Relaxed structures from a DFT study of atomic Cl adsorbed on Al-terminated θ-CuAl2(001) precovered with 13.7 O per nm²

They can include metastable forms and reference structures, such as a clean host or a free molecule. Learned potentials proposed many of the starting structures, and made any amorphous part.

A slab (Al64ClCu24O20), relaxed in rev-vdW-DF2 with the first 48 atoms held:
109
Lattice="12.0884 0 0 0 12.0884 0 0 0 25" pbc="T T F"
Al 3.979 0.957 6
Al 10.023 0.957 6
Al 0.957 2.065 6
Al 7.001 2.065 6
Al 5.088 3.979 6
Al 11.132 3.979 6
Al 2.065 5.088 6
Al 8.11 5.088 6
Al 3.979 7.001 6
Al 10.023 7.001 6
Al 0.957 8.11 6
Al 7.001 8.11 6
Al 5.088 10.023 6
Al 11.132 10.023 6
Al 2.065 11.132 6
Al 8.11 11.132 6
Cu 0 0 7.218
Cu 6.044 0 7.218
Cu 3.022 3.022 7.218
Cu 9.066 3.022 7.218
Cu 0 6.044 7.218
Cu 6.044 6.044 7.218
Cu 3.022 9.066 7.218
Cu 9.066 9.066 7.218
Al 2.065 0.957 8.435
Al 8.11 0.957 8.435
Al 5.088 2.065 8.435
Al 11.132 2.065 8.435
Al 0.957 3.979 8.435
Al 7.001 3.979 8.435
Al 3.979 5.088 8.435
Al 10.023 5.088 8.435
Al 2.065 7.001 8.435
Al 8.11 7.001 8.435
Al 5.088 8.11 8.435
Al 11.132 8.11 8.435
Al 0.957 10.023 8.435
Al 7.001 10.023 8.435
Al 3.979 11.132 8.435
Al 10.023 11.132 8.435
Cu 0 0 9.653
Cu 6.044 0 9.653
Cu 3.022 3.022 9.653
Cu 9.066 3.022 9.653
Cu 0 6.044 9.653
Cu 6.044 6.044 9.653
Cu 3.022 9.066 9.653
Cu 9.066 9.066 9.653
Al 8.252 5.245 10.611
Al 11.26 10.001 10.737
Al 8.215 11.238 10.736
Al 5.033 3.819 10.763
Al 4.003 7.098 10.828
Al 5.147 9.947 10.825
Al 2.185 11.142 10.804
Al 1.031 1.983 10.934
Al 7.068 2.019 10.917
Al 11.202 4.026 10.878
Al 2.09 5.029 10.937
Al 4.158 0.958 11.042
Al 10.232 1.11 11.009
Al 10.272 7.191 11.018
Al 1.122 8.056 11.022
Al 7.084 8.035 11.17
Cu 2.987 2.893 12.049
Cu 9.093 3.166 11.979
Cu 9.301 9.334 12.039
Cu 6.198 11.932 11.979
Cu 5.669 5.701 12.119
Cu 0.136 6.005 12.059
Cu 3.124 9.142 12.074
Cu 0.104 11.983 12.094
O 7.298 7.709 13.062
Al 8.142 6.103 13.178
O 7.123 4.776 13.63
Al 10.448 1.745 13.72
O 4.449 5.819 13.823
Al 3.855 7.471 13.83
Al 5.312 1.187 13.85
Al 4.03 4.105 13.874
O 9.08 10.001 13.896
O 0.561 11.066 13.923
Al 7.289 3.051 13.997
Al 11.096 7.134 13.957
Al 10.836 10.539 13.987
Al 8.076 11.61 13.969
Al 1.462 2.737 14.105
O 9.24 3.152 14.142
O 9.63 6.05 14.112
Al 1.428 9.142 14.06
O 11.73 2.981 14.206
Al 10.68 4.5 14.174
Al 1.419 5.791 14.247
Al 4.522 10.307 14.245
O 9.915 0.149 14.345
O 7.171 1.18 14.293
O 5.366 2.931 14.344
O 6.532 10.561 14.338
O 11.666 8.809 14.364
O 4.115 12.076 14.435
O 2.166 7.404 14.541
Al 6.849 8.784 14.47
O 5.028 8.584 14.6
Al 2.21 11.842 14.585
O 2.315 4.285 14.671
O 2.7 10.142 14.941
O 1.739 1.323 15.035
O 11.87 5.731 14.967
Cl 7.794 7.991 16.21

A slab (Al64ClCu24O20), relaxed in rev-vdW-DF2 with the first 48 atoms held:
109
Lattice="12.0884 0 0 0 12.0884 0 0 0 25" pbc="T T F"
Al 3.979 0.957 6
Al 10.023 0.957 6
Al 0.957 2.065 6
Al 7.001 2.065 6
Al 5.088 3.979 6
Al 11.132 3.979 6
Al 2.065 5.088 6
Al 8.11 5.088 6
Al 3.979 7.001 6
Al 10.023 7.001 6
Al 0.957 8.11 6
Al 7.001 8.11 6
Al 5.088 10.023 6
Al 11.132 10.023 6
Al 2.065 11.132 6
Al 8.11 11.132 6
Cu 0 0 7.218
Cu 6.044 0 7.218
Cu 3.022 3.022 7.218
Cu 9.066 3.022 7.218
Cu 0 6.044 7.218
Cu 6.044 6.044 7.218
Cu 3.022 9.066 7.218
Cu 9.066 9.066 7.218
Al 2.065 0.957 8.435
Al 8.11 0.957 8.435
Al 5.088 2.065 8.435
Al 11.132 2.065 8.435
Al 0.957 3.979 8.435
Al 7.001 3.979 8.435
Al 3.979 5.088 8.435
Al 10.023 5.088 8.435
Al 2.065 7.001 8.435
Al 8.11 7.001 8.435
Al 5.088 8.11 8.435
Al 11.132 8.11 8.435
Al 0.957 10.023 8.435
Al 7.001 10.023 8.435
Al 3.979 11.132 8.435
Al 10.023 11.132 8.435
Cu 0 0 9.653
Cu 6.044 0 9.653
Cu 3.022 3.022 9.653
Cu 9.066 3.022 9.653
Cu 0 6.044 9.653
Cu 6.044 6.044 9.653
Cu 3.022 9.066 9.653
Cu 9.066 9.066 9.653
Al 6.968 2.167 10.733
Al 6.962 8.195 10.72
Al 9.961 0.854 10.837
Al 11.078 3.875 10.844
Al 2.11 5.085 10.824
Al 9.962 6.904 10.85
Al 11.08 9.903 10.835
Al 2.106 11.168 10.766
Al 3.977 1.079 10.894
Al 1.036 2.041 10.948
Al 5.008 4.082 10.913
Al 3.965 7.128 10.868
Al 5.059 10.133 10.859
Al 8.053 4.886 11.002
Al 1.07 8.1 10.977
Al 8.056 10.931 10.988
Cu 6.173 0.184 11.977
Cu 0.002 5.942 12.002
Cu 6.125 6.235 11.977
Cu 12.067 11.979 11.996
Cu 9.038 2.748 12.129
Cu 8.983 8.807 12.111
Cu 3.109 9.317 12.082
Cu 3.039 3.129 12.161
Al 4.474 11.04 13.648
Al 4.498 5.006 13.704
Al 1.635 10.321 13.742
O 5.524 0.428 13.781
Al 1.627 4.279 13.806
O 0.066 5.15 13.807
O 5.488 6.505 13.789
O 0.052 11.172 13.775
Al 7.708 3.847 13.902
Al 7.647 9.864 13.912
Al 8.781 1.092 14.082
O 5.868 3.851 14.131
Al 8.791 7.23 14.094
O 5.8 9.863 14.153
Al 2.718 1.534 14.262
O 8.727 5.364 14.29
O 8.748 11.316 14.34
O 2.811 11.733 14.252
O 2.83 5.588 14.431
Al 5.635 2.052 14.567
Al 5.583 8.084 14.633
O 1.245 8.631 14.551
O 1.136 2.522 14.651
Al 10.572 5.222 14.672
Al 10.608 11.155 14.717
O 7.489 2.128 14.814
O 10.476 0.918 14.943
O 10.477 7.045 14.907
O 7.458 8.191 14.854
Al 11.482 2.366 14.966
Al 2.531 7.345 15.036
O 4.027 2.122 15.238
Al 11.706 8.293 15.34
O 4.035 8.061 15.444
O 10.664 3.732 15.552
O 10.86 9.746 15.688
Cl 0.941 6.937 16.752

A slab (Al64ClCu24O20), relaxed in rev-vdW-DF2 with the first 48 atoms held:
109
Lattice="12.0884 0 0 0 12.0884 0 0 0 25" pbc="T T F"
Al 3.979 0.957 6
Al 10.023 0.957 6
Al 0.957 2.065 6
Al 7.001 2.065 6
Al 5.088 3.979 6
Al 11.132 3.979 6
Al 2.065 5.088 6
Al 8.11 5.088 6
Al 3.979 7.001 6
Al 10.023 7.001 6
Al 0.957 8.11 6
Al 7.001 8.11 6
Al 5.088 10.023 6
Al 11.132 10.023 6
Al 2.065 11.132 6
Al 8.11 11.132 6
Cu 0 0 7.218
Cu 6.044 0 7.218
Cu 3.022 3.022 7.218
Cu 9.066 3.022 7.218
Cu 0 6.044 7.218
Cu 6.044 6.044 7.218
Cu 3.022 9.066 7.218
Cu 9.066 9.066 7.218
Al 2.065 0.957 8.435
Al 8.11 0.957 8.435
Al 5.088 2.065 8.435
Al 11.132 2.065 8.435
Al 0.957 3.979 8.435
Al 7.001 3.979 8.435
Al 3.979 5.088 8.435
Al 10.023 5.088 8.435
Al 2.065 7.001 8.435
Al 8.11 7.001 8.435
Al 5.088 8.11 8.435
Al 11.132 8.11 8.435
Al 0.957 10.023 8.435
Al 7.001 10.023 8.435
Al 3.979 11.132 8.435
Al 10.023 11.132 8.435
Cu 0 0 9.653
Cu 6.044 0 9.653
Cu 3.022 3.022 9.653
Cu 9.066 3.022 9.653
Cu 0 6.044 9.653
Cu 6.044 6.044 9.653
Cu 3.022 9.066 9.653
Cu 9.066 9.066 9.653
Al 8.177 5.189 10.638
Al 7.006 2.177 10.688
Al 5.045 3.971 10.758
Al 4 7.087 10.768
Al 11.161 10.012 10.754
Al 2.112 11.092 10.849
Al 8.126 11.131 10.783
Al 4.064 0.986 10.902
Al 10.15 1.028 10.903
Al 11.182 3.968 10.857
Al 10.155 7.091 10.921
Al 1.935 4.904 11.009
Al 1.043 8.067 10.985
Al 5.076 10.033 10.955
Al 1.11 1.965 11.054
Al 6.928 7.927 11.263
Cu 9.069 3.121 11.922
Cu 12.071 6.008 12.033
Cu 9.174 9.099 11.976
Cu 6.383 0.181 12.069
Cu 3.054 9.041 12.111
Cu 12.075 12.004 12.106
Cu 3.147 2.895 12.191
Cu 3.906 5.335 12.389
O 6.858 7.44 13.111
Al 7.574 5.791 13.239
Al 7.137 2.84 13.544
Al 10.183 1.45 13.635
Al 7.921 11.017 13.659
O 6.23 1.343 13.788
O 6.612 4.46 13.765
Al 10.642 6.954 13.868
O 8.928 9.53 13.874
Al 10.606 10.254 13.932
O 0.277 10.826 13.884
O 8.926 2.838 14.044
O 9.194 5.79 13.981
Al 4.453 1.449 14.058
Al 1.065 2.563 14.084
Al 3.504 7.359 14.092
Al 1.104 8.957 14.095
Al 4.238 10.145 14.147
O 11.356 2.777 14.207
Al 10.279 4.279 14.17
Al 0.976 5.688 14.25
O 6.326 10.293 14.235
O 3.754 11.898 14.227
O 9.577 11.909 14.198
O 11.375 8.574 14.345
O 4.006 5.71 14.392
Al 6.489 8.512 14.539
Al 1.896 11.628 14.504
Al 3.539 4.037 14.56
O 1.767 7.28 14.623
O 1.733 4.135 14.749
O 4.698 8.474 14.785
O 1.398 1.111 14.926
O 11.403 5.571 14.909
O 2.399 9.961 14.928
O 4.262 2.672 15.271
Cl 7.515 7.732 16.231

A slab (Al64ClCu24O20), relaxed in rev-vdW-DF2 with the first 48 atoms held:
109
Lattice="12.0884 0 0 0 12.0884 0 0 0 25" pbc="T T F"
Al 3.979 0.957 6
Al 10.023 0.957 6
Al 0.957 2.065 6
Al 7.001 2.065 6
Al 5.088 3.979 6
Al 11.132 3.979 6
Al 2.065 5.088 6
Al 8.11 5.088 6
Al 3.979 7.001 6
Al 10.023 7.001 6
Al 0.957 8.11 6
Al 7.001 8.11 6
Al 5.088 10.023 6
Al 11.132 10.023 6
Al 2.065 11.132 6
Al 8.11 11.132 6
Cu 0 0 7.218
Cu 6.044 0 7.218
Cu 3.022 3.022 7.218
Cu 9.066 3.022 7.218
Cu 0 6.044 7.218
Cu 6.044 6.044 7.218
Cu 3.022 9.066 7.218
Cu 9.066 9.066 7.218
Al 2.065 0.957 8.435
Al 8.11 0.957 8.435
Al 5.088 2.065 8.435
Al 11.132 2.065 8.435
Al 0.957 3.979 8.435
Al 7.001 3.979 8.435
Al 3.979 5.088 8.435
Al 10.023 5.088 8.435
Al 2.065 7.001 8.435
Al 8.11 7.001 8.435
Al 5.088 8.11 8.435
Al 11.132 8.11 8.435
Al 0.957 10.023 8.435
Al 7.001 10.023 8.435
Al 3.979 11.132 8.435
Al 10.023 11.132 8.435
Cu 0 0 9.653
Cu 6.044 0 9.653
Cu 3.022 3.022 9.653
Cu 9.066 3.022 9.653
Cu 0 6.044 9.653
Cu 6.044 6.044 9.653
Cu 3.022 9.066 9.653
Cu 9.066 9.066 9.653
Al 8.229 5.227 10.662
Al 11.277 9.976 10.696
Al 8.168 11.219 10.749
Al 5.038 3.807 10.761
Al 3.98 7.08 10.79
Al 5.195 9.928 10.835
Al 2.205 11.116 10.788
Al 1.022 1.982 10.927
Al 7.077 2.033 10.903
Al 11.185 4.018 10.874
Al 2.069 5.022 10.944
Al 4.124 0.957 10.989
Al 10.268 7.211 11.039
Al 1.139 8.048 11.039
Al 10.223 1.062 11.057
Al 7.107 7.997 11.282
Cu 6.166 11.997 11.943
Cu 2.986 2.889 12.039
Cu 9.111 3.106 12.02
Cu 5.664 5.726 12.072
Cu 0.116 6.004 12.07
Cu 3.179 9.117 12.087
Cu 9.315 9.37 12.069
Cu 0.156 11.943 12.071
O 7.271 7.628 13.188
Al 8.104 6.008 13.271
O 7.179 4.66 13.812
O 4.486 5.754 13.767
Al 3.81 7.381 13.798
O 9.161 10.335 13.818
O 0.729 10.957 13.798
Al 7.694 11.446 13.817
Al 5.333 1.084 13.882
Al 10.604 1.722 13.885
Al 4.072 4.041 13.875
Al 11.096 7.151 13.998
Al 1.531 2.721 14.115
Al 7.339 2.936 14.106
O 9.645 6.03 14.12
Al 1.441 9.124 14.079
O 11.826 3.045 14.2
O 9.322 3.078 14.19
Al 10.704 4.497 14.201
Al 10.942 10.662 14.153
Al 1.401 5.738 14.263
O 7.199 1.078 14.426
O 5.372 2.829 14.352
O 11.65 8.842 14.422
Al 4.472 10.162 14.369
O 4.13 11.965 14.447
O 2.138 7.351 14.515
O 6.42 10.323 14.49
Al 6.691 8.553 14.641
Al 2.255 11.782 14.599
O 10.617 0.222 14.708
O 2.36 4.269 14.691
O 4.909 8.402 14.75
O 1.789 1.278 14.999
O 11.869 5.74 15.006
O 2.691 10.074 15.055
Cl 7.836 7.875 16.294

A slab (Al64Cu24O20), relaxed in rev-vdW-DF2 with the first 48 atoms held:
108
Lattice="12.0884 0 0 0 12.0884 0 0 0 25" pbc="T T F"
Al 3.979 0.957 6
Al 10.023 0.957 6
Al 0.957 2.065 6
Al 7.001 2.065 6
Al 5.088 3.979 6
Al 11.132 3.979 6
Al 2.065 5.088 6
Al 8.11 5.088 6
Al 3.979 7.001 6
Al 10.023 7.001 6
Al 0.957 8.11 6
Al 7.001 8.11 6
Al 5.088 10.023 6
Al 11.132 10.023 6
Al 2.065 11.132 6
Al 8.11 11.132 6
Cu 0 0 7.218
Cu 6.044 0 7.218
Cu 3.022 3.022 7.218
Cu 9.066 3.022 7.218
Cu 0 6.044 7.218
Cu 6.044 6.044 7.218
Cu 3.022 9.066 7.218
Cu 9.066 9.066 7.218
Al 2.065 0.957 8.435
Al 8.11 0.957 8.435
Al 5.088 2.065 8.435
Al 11.132 2.065 8.435
Al 0.957 3.979 8.435
Al 7.001 3.979 8.435
Al 3.979 5.088 8.435
Al 10.023 5.088 8.435
Al 2.065 7.001 8.435
Al 8.11 7.001 8.435
Al 5.088 8.11 8.435
Al 11.132 8.11 8.435
Al 0.957 10.023 8.435
Al 7.001 10.023 8.435
Al 3.979 11.132 8.435
Al 10.023 11.132 8.435
Cu 0 0 9.653
Cu 6.044 0 9.653
Cu 3.022 3.022 9.653
Cu 9.066 3.022 9.653
Cu 0 6.044 9.653
Cu 6.044 6.044 9.653
Cu 3.022 9.066 9.653
Cu 9.066 9.066 9.653
Al 6.952 2.205 10.717
Al 6.951 8.249 10.717
Al 11.07 3.896 10.847
Al 2.087 5.065 10.806
Al 11.07 9.94 10.847
Al 2.087 11.11 10.805
Al 9.965 0.887 10.857
Al 3.956 1.062 10.88
Al 1.02 2.049 10.93
Al 4.988 4.121 10.922
Al 9.964 6.931 10.856
Al 3.956 7.107 10.88
Al 1.021 8.093 10.932
Al 4.987 10.167 10.923
Al 8.067 4.924 10.966
Al 8.068 10.968 10.966
Cu 6.176 0.236 11.963
Cu 12.076 5.968 11.994
Cu 6.176 6.28 11.964
Cu 12.076 12.008 11.994
Cu 9.02 2.814 12.112
Cu 3.029 3.109 12.136
Cu 9.019 8.859 12.112
Cu 3.029 9.154 12.137
Al 4.541 5.111 13.634
Al 4.542 11.157 13.636
Al 1.651 4.383 13.721
Al 1.653 10.428 13.72
O 5.58 0.536 13.785
O 0.072 5.222 13.817
O 5.578 6.58 13.785
O 0.074 11.268 13.817
Al 7.693 3.93 13.878
Al 7.692 9.973 13.879
Al 8.757 1.235 14.055
O 5.856 3.93 14.11
Al 8.756 7.278 14.054
O 5.855 9.975 14.112
Al 2.734 1.621 14.236
O 2.861 5.741 14.209
Al 2.733 7.664 14.236
O 2.861 11.786 14.209
O 8.722 5.427 14.281
O 8.721 11.472 14.281
Al 5.638 2.148 14.583
O 1.153 2.6 14.63
Al 10.565 5.279 14.649
Al 5.637 8.192 14.582
O 1.153 8.641 14.632
Al 10.565 11.323 14.648
O 7.491 2.254 14.837
O 7.49 8.297 14.836
O 10.467 1.053 14.903
O 10.466 7.096 14.904
Al 11.507 2.473 14.959
Al 11.507 8.516 14.959
O 4.029 8.22 15.25
O 4.03 2.174 15.251
O 10.681 3.823 15.572
O 10.681 9.867 15.57
